Relaxed crystal structures

LuSF (R-3m), relaxed in r2SCAN:
{"group": "R-3m", "cell": {"a": 3.913, "c": 24.841}, "sites": [["Lu", "3a", 0, 0, 0], ["Lu", "3b", 0, 0, 0.5], ["S", "6c", 0, 0, 0.1088], ["F", "6c", 0, 0, 0.3189]]}

Lu(SeO3)F (P21/m), relaxed in r2SCAN:
{"group": "P2_1/m", "cell": {"a": 4.304, "b": 6.89, "c": 6.485, "beta": 95.08}, "sites": [["Lu", "2e", 0.0382, 0.25, 0.129], ["Se", "2e", 0.8181, 0.25, 0.6472], ["O", "2e", 0.0809, 0.25, 0.4732], ["O", "4f", 0.0499, 0.5725, 0.1796], ["F", "2e", 0.5372, 0.25, 0.1368]]}

Lu(SeO3)F (P-1), no spin, relaxed in r2SCAN:
{"group": "P-1", "cell": {"a": 4.281, "b": 6.824, "c": 6.443, "alpha": 87.51, "beta": 96.2, "gamma": 84.77}, "sites": [["Lu", "2i", 0.0391, 0.2427, 0.1326], ["Se", "2i", 0.8192, 0.28, 0.6421], ["O", "2i", 0.0924, 0.2276, 0.4814], ["O", "2i", -0.0018, 0.5706, 0.1824], ["O", "2i", 0.1202, 0.9155, 0.1754], ["F", "2i", 0.5394, 0.26, 0.1559]]}

RbLuSe2 (R-3m), relaxed in r2SCAN:
{"group": "R-3m", "cell": {"a": 4.14, "c": 23.804}, "sites": [["Rb", "3a", 0, 0, 0], ["Lu", "3b", 0, 0, 0.5], ["Se", "6c", 0, 0, 0.2309]]}
